Relaxed surfaces of AlV3O9 (C2/c)

Miller indices refer to the conventional cell with roughly a = 14.2 Å, b = 7.0 Å, c = 10.1 Å, beta = 125.9°. A slab's termination, or an adsorbate's site, needn't be the most stable one. Unless it was free, the lattice is the bulk crystal's, which may come from another functional.

A (31-1) slab (6 Al, 54 O and 18 V atoms), relaxed in r2SCAN with the first 36 atoms held:
78
Lattice="8.7565 0 0 -3.8201 11.3652 0 0 0 28.1707" pbc="T T F"
O 1.025 1.97 11.629
O 5.364 10.069 11.728
O 4.767 6.803 11.827
V 3.674 9.752 12.066
O 0.358 4.556 12.26
O 4.823 1.745 12.377
V 0.996 6.183 12.506
O 2.89 11.157 12.472
V 0.182 2.875 12.732
O 7.354 2.391 12.785
O -1.103 11.081 12.896
O 2.523 6.174 13.153
O 3.56 8.642 13.293
Al 6.147 1.221 13.627
O -0.141 6.904 13.627
Al 4.237 6.904 13.627
O 4.915 5.165 13.962
O 5.951 7.633 14.102
O 0.82 2.726 14.359
O 4.94 0.051 14.469
V -0.464 10.932 14.523
V -1.278 7.625 14.749
O 5.584 2.65 14.782
O 7.471 0.697 14.878
O -0.641 9.251 14.994
V 4.8 4.055 15.188
O 3.707 7.005 15.428
O 3.11 3.738 15.527
O 2.513 0.472 15.625
V 1.42 3.421 15.865
O 3.041 9.59 16.059
O -1.251 6.78 16.176
O 0.636 4.826 16.271
V 3.678 11.217 16.305
V 2.864 7.91 16.531
O 1.28 7.425 16.584
O 6.975 1.933 7.355
O 3.087 8.253 8.032
O 2.804 10.884 8.512
V 7.253 1.174 8.698
O 0.608 8.697 9.015
V 2.286 9.224 8.962
O 0.199 1.43 9.123
O 4.483 6.13 9.287
O 6.097 1.824 9.927
Al 1.694 1.552 10.029
O -1.676 6.562 10.025
O 3.26 2.391 10.089
Al -0.344 7.668 10.077
O -1.511 11.24 10.118
V 5.456 5.966 10.516
O 2.957 9.088 10.636
V 4.816 2.527 10.871
O 5.297 4.16 11.017
O 0.984 6.914 11.013
O -0.945 8.835 11.3
V -1.714 10.288 11.476
O 5.526 4.663 16.657
O -3.532 11.288 16.996
O 1.258 2.347 17.131
Al 1.966 0.647 17.308
O 6.315 0.606 17.323
Al 0.004 6.284 17.296
O 3.546 1.362 17.894
O 3.592 7.673 18.055
O -1.353 10.396 18.18
V 6.179 4.599 18.335
O -0.929 5.143 18.318
V 5.14 1.315 18.518
O -0.341 7.828 18.495
O 5.823 2.93 18.894
O 5.331 5.624 19.197
V -1.096 9.108 19.199
O 3.853 10.034 19.427
V 4.258 8.495 19.587
O 5.068 0.35 19.781
O -2.541 8.59 19.804
O 3.556 7.938 20.904

A (011) slab (8 Al, 72 O and 24 V atoms), relaxed in r2SCAN with the first 48 atoms held:
104
Lattice="11.99 0 0 5.3425 12.1327 0 0 0 27.8813" pbc="T T F"
O 11.874 3.49 11.518
V 3.028 3.749 11.526
O 14.002 5.059 11.54
O 4.609 4.231 11.664
O 9.211 2.964 11.914
O 7.002 10.145 12.034
V 5.78 0.429 12.229
O 11.092 0.943 12.498
O 5.419 6.654 12.478
O 11.932 11.138 12.49
O 6.826 1.774 12.641
O 9.497 7.84 12.641
O 2.56 2.604 12.784
O 7.063 4.542 12.793
O 13.575 9.025 12.805
V 7.872 3.118 13.053
O 11.993 5.535 13.249
O 4.442 0.583 13.368
O 14.386 11.448 13.618
O 4.993 10.62 13.743
O 1.778 0.057 13.765
V 15.967 11.931 13.757
V 2.905 1.267 13.867
Al 6.856 10.336 13.941
Al 12.851 10.336 13.941
V 5.465 7.273 14.015
O 6.591 8.484 14.117
V 9.735 8.742 14.125
O 8.72 10.053 14.138
O 11.317 9.225 14.263
O 3.928 7.957 14.513
O 8.367 3.006 14.633
V 12.488 5.422 14.828
O 13.297 3.998 15.088
O 5.81 5.936 15.097
O 12.127 11.648 15.077
O 10.862 0.7 15.24
O 13.534 6.767 15.24
O 2.95 1.886 15.403
O 9.268 7.597 15.383
O 13.77 9.535 15.392
V 14.579 8.111 15.652
O 6.71 10.528 15.848
O 11.149 5.577 15.967
O 3.761 4.309 16.217
O 6.358 3.481 16.342
V 5.342 4.791 16.356
O 8.486 5.05 16.364
O 8.7 8.714 7.354
O 1.127 1.943 7.993
O 4.122 7.738 8.162
O 3.404 0.646 8.443
O 10.605 10.415 8.369
V 9.488 9.124 8.647
V 2.032 1.409 9.151
Al 9.794 11.677 9.276
V 4.648 7.734 9.643
O 8.539 10.338 9.732
O 9.73 7.774 9.754
O 5.843 9.278 9.763
O 10.652 1.732 9.86
O 5.428 6.202 9.911
O 1.249 0.011 10.088
O 2.699 2.787 10.097
O 12.995 9.543 10.239
V 6.851 10.451 10.431
O 5.162 0.382 10.631
O 15.312 8.009 10.718
O 7.764 6.233 11.042
O 12.522 7 10.977
O 10.345 5.542 11.158
V 9.315 6.825 11.176
V 13.553 8.405 11.199
V 10.747 2.248 11.356
Al 6.076 5.455 11.403
Al 12.174 5.332 11.493
Al 8.095 2.854 16.398
V 9.599 6.226 16.445
Al 2.255 3.103 16.479
V 11.874 12.111 16.712
V 11.063 1.605 16.767
O 12.562 2.379 16.831
O 9.832 2.772 16.896
O 7.609 1.318 17.043
O 4.775 0.485 17.077
O 15.477 7.984 17.103
V 6.916 10.482 17.479
O 12.209 10.879 17.647
O 5.269 5.888 17.705
O 8.287 9.482 17.837
O 10.937 0.437 17.98
O 2.961 2.566 18.012
O 9.491 6.872 18.054
O 7.344 12.002 18.066
V 3.554 0.955 18.233
O 5.441 9.72 18.163
V 4.971 7.582 18.373
Al 8.209 7.92 18.485
O 6.654 7.549 18.99
V 16.243 11.014 19.067
O 14.819 10.324 19.204
O 4.111 0.818 19.697
O 4.139 7.402 19.667
O 16.828 11.299 20.519

A (310) slab (8 Al, 72 O and 24 V atoms), relaxed in r2SCAN with the first 65 atoms held:
104
Lattice="9.8381 0 0 -4.0508 11.7101 0 0 0 30.5327" pbc="T T F"
O 6.098 1.019 11.842
O 3.721 2.355 11.753
O 6.232 10.42 11.808
O 2.872 4.894 11.894
V 4.137 5.967 11.911
V 2.46 8.94 11.938
Al 2.025 3.17 11.985
V -2.46 9.111 12.031
V -0.086 0.374 12.058
O 1.179 1.447 12.075
O 7.791 5.321 12.128
O 0.33 3.985 12.216
O 3.606 7.631 12.161
O 6.664 7.726 12.595
V 4.833 1.614 12.735
O 5.249 5.543 13.066
O -1.313 9.632 13.253
O 1.745 9.216 13.408
O 4.051 0.324 13.626
O 8.97 0.324 13.626
Al 6.944 6.179 13.626
O 2.305 3.142 13.843
O 5.364 2.725 13.998
O -1.198 6.815 14.185
V -0.782 10.743 14.516
O 7.224 4.631 14.656
O 3.721 8.372 15.035
O 0.445 4.727 15.09
O 6.098 7.036 15.123
V 8.188 0.273 15.193
V 6.51 3.246 15.22
O 2.872 10.911 15.176
V 1.591 3.418 15.313
V -0.086 6.391 15.34
Al 2.025 9.187 15.266
O 7.657 1.937 15.443
O 1.179 7.464 15.357
O -2.048 11.338 15.409
O 0.33 10.002 15.498
O 0.877 2.033 15.877
V 4.833 7.631 16.016
O 5.249 11.56 16.347
O 2.738 3.939 16.534
O 5.796 3.522 16.689
Al 1.157 0.485 16.907
O -0.868 6.34 16.907
O 4.051 6.34 16.907
O 2.305 9.158 17.125
O 5.364 8.742 17.28
O 2.853 1.121 17.467
V 3.269 5.05 17.798
O -2.614 10.648 17.938
O 7.772 2.679 18.316
O 0.311 1.343 18.405
O 0.445 10.743 18.372
Al 6.076 3.494 18.548
O 6.922 5.217 18.458
V -1.651 6.29 18.474
V 6.51 9.263 18.501
V 3.965 0.697 18.622
O 5.23 1.77 18.638
V 1.591 9.434 18.595
O 2.003 5.645 18.691
O -2.181 7.954 18.724
O 4.381 4.309 18.78
O 8.198 2.725 7.479
O 4.624 6.101 7.575
O -0.042 7.793 8.409
O 5.964 3.916 8.511
O 7.032 6.62 8.641
V 5.6 5.64 8.713
V 7.287 2.765 8.762
O 2.257 6.228 8.976
O 6.691 1.16 9.117
Al -1.489 7.4 9.366
V 1.037 7.06 9.536
O 8.27 3.47 10.123
O -0.394 6.078 10.204
O 4.901 5.897 10.35
O -1.779 8.687 10.511
Al 7.047 0.286 10.568
O 8.72 0.773 10.809
O 1.304 8.205 10.889
O 2.993 10.311 11.035
V -0.882 4.638 11.221
V 9.003 2.049 19.366
O 1.007 8.042 19.435
O 2.802 10.075 19.569
O -0.608 5.86 19.679
O 5.712 9.55 19.843
Al 1.053 6.399 20.009
O 3.13 0.74 20.088
O 8.303 0.883 20.386
O -0.047 3.256 20.361
V 3.085 11.296 20.972
O 5.705 0.303 21.229
O 1.43 5.544 21.432
V 2.538 1.054 21.818
V 0.941 3.878 21.768
O 1.09 0.372 22
O 2.349 2.856 21.954
O 3.522 10.571 22.322
O 3.498 0.381 22.941
O 0.064 3.829 23.069

A (310) slab (8 Al, 72 O and 24 V atoms), relaxed in r2SCAN with the first 65 atoms held:
104
Lattice="9.8381 0 0 -4.0508 11.7101 0 0 0 30.5327" pbc="T T F"
O 6.098 1.019 11.842
O 3.721 2.355 11.753
O 6.232 10.42 11.808
O 2.872 4.894 11.894
V 4.137 5.967 11.911
V 2.46 8.94 11.938
Al 2.025 3.17 11.985
V -2.46 9.111 12.031
V -0.086 0.374 12.058
O 1.179 1.447 12.075
O 7.791 5.321 12.128
O 0.33 3.985 12.216
O 3.606 7.631 12.161
O 6.664 7.726 12.595
V 4.833 1.614 12.735
O 5.249 5.543 13.066
O -1.313 9.632 13.253
O 1.745 9.216 13.408
O 4.051 0.324 13.626
O 8.97 0.324 13.626
Al 6.944 6.179 13.626
O 2.305 3.142 13.843
O 5.364 2.725 13.998
O -1.198 6.815 14.185
V -0.782 10.743 14.516
O 7.224 4.631 14.656
O 3.721 8.372 15.035
O 0.445 4.727 15.09
O 6.098 7.036 15.123
V 8.188 0.273 15.193
V 6.51 3.246 15.22
O 2.872 10.911 15.176
V 1.591 3.418 15.313
V -0.086 6.391 15.34
Al 2.025 9.187 15.266
O 7.657 1.937 15.443
O 1.179 7.464 15.357
O -2.048 11.338 15.409
O 0.33 10.002 15.498
O 0.877 2.033 15.877
V 4.833 7.631 16.016
O 5.249 11.56 16.347
O 2.738 3.939 16.534
O 5.796 3.522 16.689
Al 1.157 0.485 16.907
O -0.868 6.34 16.907
O 4.051 6.34 16.907
O 2.305 9.158 17.125
O 5.364 8.742 17.28
O 2.853 1.121 17.467
V 3.269 5.05 17.798
O -2.614 10.648 17.938
O 7.772 2.679 18.316
O 0.311 1.343 18.405
O 0.445 10.743 18.372
Al 6.076 3.494 18.548
O 6.922 5.217 18.458
V -1.651 6.29 18.474
V 6.51 9.263 18.501
V 3.965 0.697 18.622
O 5.23 1.77 18.638
V 1.591 9.434 18.595
O 2.003 5.645 18.691
O -2.181 7.954 18.724
O 4.381 4.309 18.78
O 8.198 2.724 7.479
O 4.626 6.103 7.575
O -0.041 7.794 8.41
O 5.964 3.917 8.509
O 7.033 6.62 8.642
V 5.6 5.64 8.713
V 7.287 2.764 8.761
O 2.261 6.233 8.977
O 6.69 1.161 9.117
Al -1.488 7.401 9.366
V 1.038 7.061 9.536
O 8.269 3.47 10.122
O -0.394 6.077 10.204
O 4.901 5.899 10.35
O -1.778 8.686 10.511
Al 7.047 0.285 10.569
O 8.72 0.773 10.809
O 1.302 8.202 10.894
O 2.992 10.309 11.031
V -0.882 4.638 11.221
V 9.004 2.05 19.365
O 1.008 8.043 19.437
O 2.799 10.081 19.57
O -0.607 5.861 19.679
O 5.713 9.55 19.843
Al 1.053 6.399 20.008
O 3.125 0.736 20.087
O 8.313 0.881 20.389
O -0.04 3.253 20.362
V 3.08 11.306 20.968
O 5.703 0.327 21.214
O 1.432 5.544 21.432
V 2.578 1.061 21.828
V 0.953 3.876 21.765
O 2.368 2.861 21.944
O 1.148 0.362 22.062
O 3.505 10.583 22.322
O 3.577 0.409 22.935
O 0.082 3.82 23.069

A (110) slab (4 Al, 36 O and 12 V atoms), relaxed in r2SCAN with the first 20 atoms held:
52
Lattice="7.7195 0 0 -2.557 8.3748 0 0 0 26.1822" pbc="T T F"
O 1.475 3.327 11.183
V -0.187 3.005 11.643
O 3.194 5.86 11.606
Al 4.92 5.125 11.726
O -1.074 4.39 11.846
V 2.307 7.246 11.81
O 0.646 6.923 12.27
O 5.579 6.711 12.529
O -0.141 2.137 13.054
O 3.044 8.138 13.128
V -0.754 7.162 13.318
O 4.48 4.402 13.452
O 1.683 0.348 13.868
O 2.21 3.009 14.043
V 3.757 3.361 14.523
Al 0.817 1.875 14.65
O 4.677 1.875 14.65
O -0.461 6.063 14.65
V 5.597 0.389 14.778
O 7.145 0.742 15.258
O -0.62 5.711 7.652
O 0.334 2.508 7.942
O 1.538 7.481 7.865
O 5.643 1.335 8.045
V 0.95 6.012 8.448
O -2.157 8.168 8.593
V 7.222 1.397 8.704
Al 4.304 0.593 8.905
O 2.111 4.702 8.869
V -1.498 6.605 8.968
O 3.002 1.804 9.169
O 0.059 6.649 9.835
V 2.698 3.335 9.93
O 5.251 5.708 9.925
O 6.966 1.92 10.364
O 2.297 8.229 10.386
O 4.098 3.652 10.706
O 2.515 7.177 15.244
O -0.108 3.355 15.39
V -0.211 4.903 16.005
O 1.904 1.489 16.141
O 3.767 4.027 16.119
O 4.778 0.583 16.736
O 1.244 5.301 16.679
Al 2.002 6.997 16.969
O -1.55 5.154 17.077
V 3.054 0.862 17.271
V 4.417 4.978 17.523
O 0.372 7.537 17.586
O 3.477 6.399 17.744
O 2.975 1.683 18.658
O 4.342 4.108 18.824

A (023) slab (10 Al, 90 O and 30 V atoms), relaxed in r2SCAN with the first 62 atoms held:
130
Lattice="13.0621 0 0 1.2243 13.7802 0 0 0 27.6403" pbc="T T F"
O 10.497 4.178 11.54
O 4.147 11.448 11.481
O 13.031 3.132 11.668
Al 1.232 4.523 11.72
O 7.763 4.523 11.72
O 7.431 13.466 11.658
O 2.495 5.915 11.772
O 9.319 9.361 11.782
O 5.028 4.869 11.9
O 12.602 11.379 11.959
O 10.807 1.463 12.247
O 2.553 3.257 12.213
V 4.053 6.299 12.185
O 9.438 6.698 12.175
V 2.666 1.603 12.251
V 9.266 5.069 12.436
O 4.188 1.13 12.71
Al 6.108 1.198 12.77
O 8.028 1.266 12.83
O 13.251 8.088 12.77
V 4.174 11.107 13.104
V 9.551 0.793 13.289
O 1.409 0.933 13.293
O 10.888 12.919 13.327
O 4.003 9.479 13.364
V 9.388 9.877 13.355
O 0.838 4.797 13.581
O 8.413 11.308 13.64
O 4.122 6.815 13.758
O 10.946 10.262 13.768
O 5.678 11.653 13.82
Al 12.209 11.653 13.82
O 6.01 2.711 13.882
O 13.472 13.045 13.872
O 2.943 11.999 14
O 9.293 4.729 14.059
O 6.129 0.047 14.276
O 8.722 8.593 14.347
O 13.53 10.387 14.313
V 1.968 13.429 14.285
V 13.643 8.733 14.352
V 7.181 12.199 14.536
O 2.103 8.26 14.811
O 9.942 1.438 14.87
Al 4.023 8.328 14.87
O 5.943 8.396 14.93
V 0.865 4.457 15.205
O 7.578 6.269 15.428
V 7.466 7.923 15.389
O 12.386 8.063 15.393
O 0.693 2.828 15.465
V 6.079 3.227 15.455
O 5.103 4.657 15.74
O 11.815 11.927 15.682
O 0.813 0.165 15.859
O 7.637 3.611 15.869
O 2.369 5.003 15.921
Al 8.9 5.003 15.921
O 10.163 6.394 15.972
O 3.925 9.84 15.982
O 12.696 5.348 16.101
O 7.208 11.859 16.159
O 1.332 9.207 7.471
O 9.267 10.409 7.53
O 3.159 0.926 7.913
O 4.959 7.648 8.329
O 3.345 12.387 8.917
V 1.539 9.592 8.975
O 6.932 0.199 9.133
V 9.324 10.171 9.08
V 3.022 0.037 9.199
O 6.152 4.217 9.439
O 9.038 8.435 9.397
O 3.303 9.744 9.399
O 13.744 11.009 9.352
O 11.409 2.38 9.631
V 4.719 8.544 9.594
O 5.735 9.924 9.624
O 5.68 12.705 9.571
O 10.944 10.566 9.715
Al 4.497 11.24 9.721
O 8.243 11.308 9.918
O 1.015 8.212 10.03
O 11.957 13.111 10.032
V 7.477 12.91 10.065
V 12.272 11.591 10.31
O 2.443 0.98 10.635
O 11.47 7.761 10.693
Al 9.727 7.897 10.877
V 6.238 3.901 10.984
O 13.187 5.751 10.98
V 13.034 7.411 11.133
O 4.611 7.587 11.106
O 6.025 2.262 11.249
V 11.467 2.72 11.169
V 11.734 6.761 16.365
O 4.085 7.267 16.367
O 5.403 2.033 16.512
V 10.325 2.148 16.45
O 10.101 3.831 16.598
V 3.905 5.613 16.637
Al 0.78 1.576 16.919
O 11.893 1.813 16.925
O 7.52 8.309 17.137
O 9.1 10.373 17.065
O 2.508 1.95 17.206
V 12.176 11.681 17.281
O 9.17 1.43 17.55
V 4.468 10.327 17.533
O 13.848 11.883 17.478
V 4.115 1.54 17.712
Al 6.95 12.476 17.818
O 11.789 10.101 17.89
O 3.587 11.781 17.939
O 5.662 13.589 17.874
O 11.548 7.373 17.978
V 8.066 9.668 18.051
O 3.975 5.327 18.191
O 6.574 10.734 18.291
O 11.341 12.752 18.349
O 0.694 0.527 18.431
Al 10.775 8.865 18.42
O 8.478 13.051 18.411
V 2.085 12.619 18.541
O 4.093 9.199 18.554
V 8.754 0.096 18.663
O 4.428 2.239 19.089
O 9.241 8.999 19.211
O 1.803 12.198 20.031
O 8.85 0.59 20.149

A (221) slab (10 Al, 90 O and 30 V atoms), relaxed in r2SCAN with the first 90 atoms held:
130
Lattice="7.7195 0 0 -0.4369 19.5215 0 0 0 31.428" pbc="T T F"
O 1.196 14.002 11.516
O 4.588 10.632 11.616
O 5.314 17.962 11.616
O 6.381 15.544 11.66
O 2.766 19.175 11.931
O 7.258 7.536 11.951
O 3.595 15.419 11.971
Al 7.04 17.297 11.951
O -0.021 19.05 12.241
O 2.21 4.441 12.286
O 6.938 11.76 12.298
O 1.046 16.632 12.286
O 5.601 1.07 12.385
V 1.933 15.249 12.507
V 3.757 4.921 12.639
O 2.317 9.48 12.596
V 1.803 0.196 12.859
O 1.683 1.849 12.916
Al 0.817 3.541 13.205
O 4.677 3.541 13.205
O -0.048 5.233 13.494
V 7.551 6.887 13.552
V 5.597 2.161 13.772
O 6.601 17.124 13.814
V 6.985 11.355 13.904
O 3.753 6.012 14.025
O 7.145 2.642 14.124
O 0.151 9.972 14.125
O 1.979 14.844 14.113
O 1.219 7.553 14.169
O 5.323 11.185 14.44
O 6.152 7.429 14.479
Al 1.877 9.307 14.46
O 1.659 19.068 14.46
O 1.776 3.77 14.806
O 3.603 8.641 14.794
O 2.536 11.06 14.75
O 4.33 15.972 14.795
O 0.001 12.602 14.894
V 4.49 7.259 15.015
O 4.874 1.49 15.105
V 5.877 16.452 15.147
V 3.923 11.727 15.367
O 3.803 13.381 15.425
Al 2.937 15.072 15.714
O 6.797 15.072 15.714
O 2.072 16.764 16.003
V 1.952 18.418 16.06
O 1.438 9.134 16.323
V -0.002 13.693 16.281
V 1.822 3.364 16.413
O 5.874 17.543 16.534
O 2.708 1.982 16.634
O 4.536 6.854 16.622
O 1.545 14.173 16.633
O 3.339 19.085 16.678
O 0.16 3.195 16.948
Al 4.434 1.317 16.968
O 4.216 11.077 16.968
O 0.552 18.96 16.988
O 6.161 0.651 17.303
O 5.093 3.07 17.259
O 6.887 7.982 17.304
O 3.896 15.301 17.315
O 2.558 4.611 17.403
V 6.61 18.79 17.524
O 6.994 13.021 17.614
V 0.715 8.462 17.656
V 6.48 3.737 17.876
O 6.36 5.39 17.934
O 1.635 7.082 18.223
Al 5.495 7.082 18.223
O 4.629 8.774 18.512
V 4.509 10.428 18.569
O 3.995 1.144 18.832
V 2.555 5.703 18.789
V 3.942 14.896 18.921
O 0.711 9.553 19.043
O 4.102 6.183 19.142
O 4.829 13.513 19.142
O 6.656 18.385 19.13
O 5.896 11.095 19.186
O 6.773 3.087 19.477
O 3.109 10.97 19.497
Al 6.555 12.848 19.477
O 2.28 14.726 19.457
O 0.561 12.183 19.812
O 7.213 14.601 19.768
O 1.287 19.513 19.812
O 4.679 16.143 19.912
O 2.656 8.123 7.322
V 2.343 7.719 8.86
O 1.779 13.534 8.863
O 2.759 6.153 8.987
O 0.602 7.931 9.269
O 4.816 15.472 9.462
O 5.69 7.492 9.623
O 7.275 12.349 9.738
O 4.967 0.291 9.798
O 3.201 8.827 10.042
V 1.142 12.839 10.125
V 6.921 8.24 10.269
O 6.559 9.916 10.279
O 2.113 11.383 10.566
Al 5.981 11.578 10.771
O 5.032 13.116 10.787
V 4.988 14.858 10.922
V 3.046 10.074 11.221
V 4.441 19.36 11.307
O 4.459 5.596 11.395
O 1.945 4.851 20.142
V 1.446 10.777 20.094
V 3.223 0.604 20.178
V 0.872 15.428 20.187
Al -0.16 18.576 20.615
O 0.855 17.054 20.664
O 3.744 18.915 20.938
O 7.479 0.784 21.113
V 6.978 2.367 21.086
O 2.867 2.097 21.252
V 4.715 17.365 21.254
Al 2.027 3.734 21.473
O 1.386 10.316 21.613
O 6.287 17.836 21.697
O 0.395 3.347 21.885
O 5.544 2.496 22.027
O 4.05 16.676 22.505
V 3.928 2.511 22.777
O 3.087 4.032 22.836
O 3.703 1.546 24.002

A (42-1) slab (10 Al, 90 O and 30 V atoms), relaxed in r2SCAN with the first 80 atoms held:
130
Lattice="8.7565 0 0 -1.5659 18.099 0 0 0 30.0804" pbc="T T F"
V 4.796 1.101 11.517
Al -0.355 6.187 11.462
O -1.138 15.237 11.462
V 5.929 14.856 11.726
V 5.611 4.382 11.99
O 7.194 4.867 12.04
O 4.778 11.129 12.038
O 1.025 0.352 12.051
O 5.434 2.64 12.099
O 5.145 16.144 12.418
O 3.075 7.506 12.493
O 0.969 5.412 12.575
O 7.169 9.974 12.617
O 2.113 11.743 12.655
Al 6.491 11.743 12.655
O 5.814 13.513 12.692
O 3.257 18.074 12.735
O 1.151 15.981 12.816
O 7.838 7.343 12.891
O 0.358 2.748 13.211
O 7.354 0.521 13.27
V 0.182 1.006 13.319
O 4.767 5.036 13.258
O -0.551 12.357 13.272
V 7.054 8.631 13.583
V 0.996 4.287 13.792
O 5.364 8.25 13.847
Al 4.581 17.299 13.847
V 0.976 12.213 13.903
V 3.674 7.869 14.112
O 2.523 4.142 14.423
O 5.961 11.464 14.437
V 1.79 15.494 14.376
O 3.374 15.979 14.425
O 1.614 13.752 14.484
O 2.89 9.157 14.804
O 0.82 0.519 14.878
O 4.915 2.987 15.002
O -0.141 4.756 15.04
Al 4.237 4.756 15.04
O 5.906 16.524 14.96
O 3.56 6.526 15.078
O 1.003 11.087 15.12
O 7.654 8.994 15.202
O 5.584 0.356 15.277
O 5.295 13.86 15.596
O 0.947 16.148 15.644
O 5.951 5.37 15.657
O 3.534 11.633 15.655
V 5.118 12.118 15.704
V 4.8 1.644 15.968
O 3.11 1.263 16.233
Al 2.327 10.312 16.233
V 5.932 15.399 16.178
V 7.478 5.226 16.288
V 1.42 0.882 16.497
O 3.707 4.477 16.822
V -0.464 8.507 16.761
O 1.12 8.992 16.811
O -1.297 15.254 16.809
O 8.116 6.765 16.87
O 0.636 2.17 17.189
O 3.651 9.537 17.346
O 5.757 11.63 17.264
O 1.094 14.099 17.388
Al 0.417 15.868 17.426
O 4.795 15.868 17.426
O 7.505 4.1 17.506
O -0.261 17.638 17.464
O 5.399 2.007 17.588
O 1.764 11.467 17.662
O 1.28 4.646 18.041
O 3.041 6.873 17.982
O 7.449 9.16 18.029
O 2.131 16.482 18.043
V 2.864 5.131 18.09
V 0.98 12.756 18.354
Al 0.073 3.325 18.619
V 3.678 8.412 18.563
O -0.71 12.375 18.619
O 5.052 14.929 7.285
O 4.469 5.246 7.756
O 5.361 17.657 8.082
O 7.305 15.61 8.294
O 1.975 4.086 8.544
V 5.718 15.756 8.474
O 7.975 2.438 8.565
O 4.476 2.875 8.66
V 3.867 4.346 8.921
V 7.361 0.841 9.09
V 0.531 3.584 9.3
O -0.01 0.239 9.752
O 3.055 6.983 9.819
O -0.085 4.967 10.049
O 5.354 14.845 10.095
O 0.735 17.112 10.129
O 3.244 12.24 10.157
O 6.059 0.772 10.325
Al 1.648 0.662 10.428
O 1.104 2.454 10.392
O 1.327 14.515 10.481
O 4.779 4.798 10.553
O 2.667 9.606 10.677
O 3.3 1.287 10.827
O 0.622 7.534 10.85
V 2.309 7.891 10.888
V 0.54 15.722 11.111
V 3.238 11.186 11.319
V 3.697 16.481 18.643
V 6.318 12.016 18.855
V 6.126 1.713 19.164
O 4.342 17.978 19.183
O 5.206 8.267 19.366
O 7.759 2.327 19.541
O 3.521 4.636 19.47
O 5.24 13.203 19.464
Al 6.768 9.041 19.624
O 2.404 8.887 19.705
O 2.047 13.159 19.817
O 6.245 10.722 19.913
O 3.744 15.417 19.976
O 5.148 2.231 20.268
Al 3.77 13.707 20.279
O -0.547 8.716 20.562
V 1.126 9.072 20.956
O 1.288 10.797 21.448
V 1.784 12.476 21.569
O 3.431 12.986 21.846
O 1.526 8.191 22.191
O 0.715 13.353 22.326

A (110) slab (4 Al, 36 O and 12 V atoms), relaxed in r2SCAN with the first 29 atoms held:
52
Lattice="7.7195 0 0 -2.557 8.3748 0 0 0 28.9117" pbc="T T F"
Al 0.817 1.875 11.532
O 4.677 1.875 11.532
O -0.461 6.063 11.532
V 5.597 0.389 11.659
O 7.145 0.742 12.139
O -0.048 3.403 12.314
O 2.317 7.724 12.73
V -0.168 4.963 12.865
O 1.776 1.614 13.128
O 3.753 3.987 13.054
O 1.219 5.415 13.653
O -1.568 5.203 13.912
O 0.151 7.736 14.336
V 4.49 4.88 14.373
V 1.822 0.746 14.539
Al 1.877 7.001 14.456
O 3.603 6.266 14.576
O 0.16 0.424 15
O 5.093 0.211 15.258
O 4.536 4.012 15.784
O 2.558 1.639 15.857
V 6.48 0.663 16.047
O 1.438 6.277 16.182
O 6.36 2.223 16.597
O -0.833 4.884 16.772
V 0.715 5.237 17.253
O 1.635 3.751 17.38
Al 5.495 3.751 17.38
O 4.216 7.938 17.38
O 2.53 8.268 7.322
O 2.916 5.872 8.177
V 2.319 7.316 8.617
O 0.588 7.174 9.061
O 5.665 6.708 9.322
V -0.803 7.222 10.125
O 3.121 8.051 10.105
O 4.318 4.344 10.373
O 1.449 0.464 10.625
O 2.043 3.013 10.85
V 3.647 3.318 11.358
V 2.664 2.299 17.449
O 4.19 2.668 18.057
O 4.968 5.207 18.344
O 2.086 1.031 18.452
V 4.48 6.777 18.692
O 0.382 6.348 18.751
Al -0.42 7.929 19.376
O 3.08 6.637 19.668
O -2.065 7.495 19.683
V 1.439 6.352 20.313
O 0.6 7.795 20.795
O 1.236 5.06 21.202

A (10-1) slab (6 Al, 54 O and 18 V atoms), relaxed in r2SCAN+rVV10 with the first 36 atoms held:
78
Lattice="6.8376 0 0 0 11.2513 0 0 0 29.6032" pbc="T T F"
V 4.13 3.38 11.497
V 6.126 9.005 11.497
O 0.888 1.815 11.641
O 2.531 7.44 11.641
O 5.717 3.855 12.097
O 4.539 9.481 12.097
O 3.19 2.712 12.688
O 0.229 8.338 12.688
O 2.553 0.12 12.783
O 0.866 5.746 12.783
Al 1.709 1.695 13.346
V 6.756 4.508 13.346
Al 1.709 7.321 13.346
V 3.501 10.134 13.346
O 0.866 3.27 13.908
O 2.553 8.896 13.908
O 0.229 0.678 14.003
O 3.19 6.304 14.003
O 5.717 5.161 14.594
O 4.539 10.787 14.594
O 2.531 1.576 15.051
O 0.888 7.201 15.051
V 6.126 0.011 15.194
V 4.13 5.636 15.194
O 3.419 4.135 15.754
O 0 9.761 15.754
V 2.708 2.635 16.315
V 0.711 8.26 16.315
O 5.95 1.069 16.458
O 4.306 6.695 16.458
O 1.121 3.11 16.915
O 2.298 8.735 16.915
O 3.648 1.967 17.506
O 6.609 7.593 17.506
O 5.972 5.001 17.601
O 4.284 10.626 17.601
O 0.97 5.134 7.133
O 2.449 10.76 7.133
O 4.42 1.183 7.862
O 5.836 6.809 7.862
V 6.775 5.406 8.286
V 3.482 11.031 8.286
O 5.817 3.956 8.551
O 4.44 9.582 8.551
Al 5.413 2.279 8.781
Al 4.844 7.904 8.781
O 0.062 1.371 9.128
O 3.357 6.996 9.128
O 2.477 0.236 9.798
O 0.941 5.862 9.798
O 4.452 2.261 10.306
O 5.804 7.886 10.306
V 0.925 0.685 10.388
V 2.494 6.311 10.388
O 3.342 4.813 10.877
O 0.077 10.438 10.877
Al 5.127 0.912 18.164
V 0.111 3.797 18.176
Al 5.129 6.538 18.164
V 3.308 9.423 18.176
O 3.64 5.61 18.705
O 6.617 11.236 18.705
O 5.904 2.594 18.903
O 4.353 8.219 18.903
O 1.091 4.429 19.368
O 2.328 10.055 19.368
O 4.379 0.877 19.886
O 5.878 6.503 19.886
V 2.742 5.009 20.002
V 0.677 10.634 20.002
V 4.843 2.387 20.495
V 5.414 8.012 20.495
O 3.559 3.598 20.678
O 6.697 9.224 20.678
O 0.92 0.514 21.069
O 2.499 6.14 21.069
O 5.668 2.258 21.823
O 4.588 7.884 21.823
